Relaxed crystal structures

Ca4MgFe3O8 (P-4), relaxed in r2SCAN+U:
{"group": "P-4", "cell": {"a": 5.49, "c": 6.818}, "sites": [["Ca", "2g", 0, 0.5, 0.1997], ["Ca", "2g", 0, 0.5, 0.7037], ["Mg", "1a", 0, 0, 0], ["Fe", "1b", 0, 0, 0.5], ["Fe", "1c", 0.5, 0.5, 0], ["Fe", "1d", 0.5, 0.5, 0.5], ["O", "4h", 0.2192, 0.7213, 0.4357], ["O", "4h", 0.2193, 0.7217, 0.9333]]}
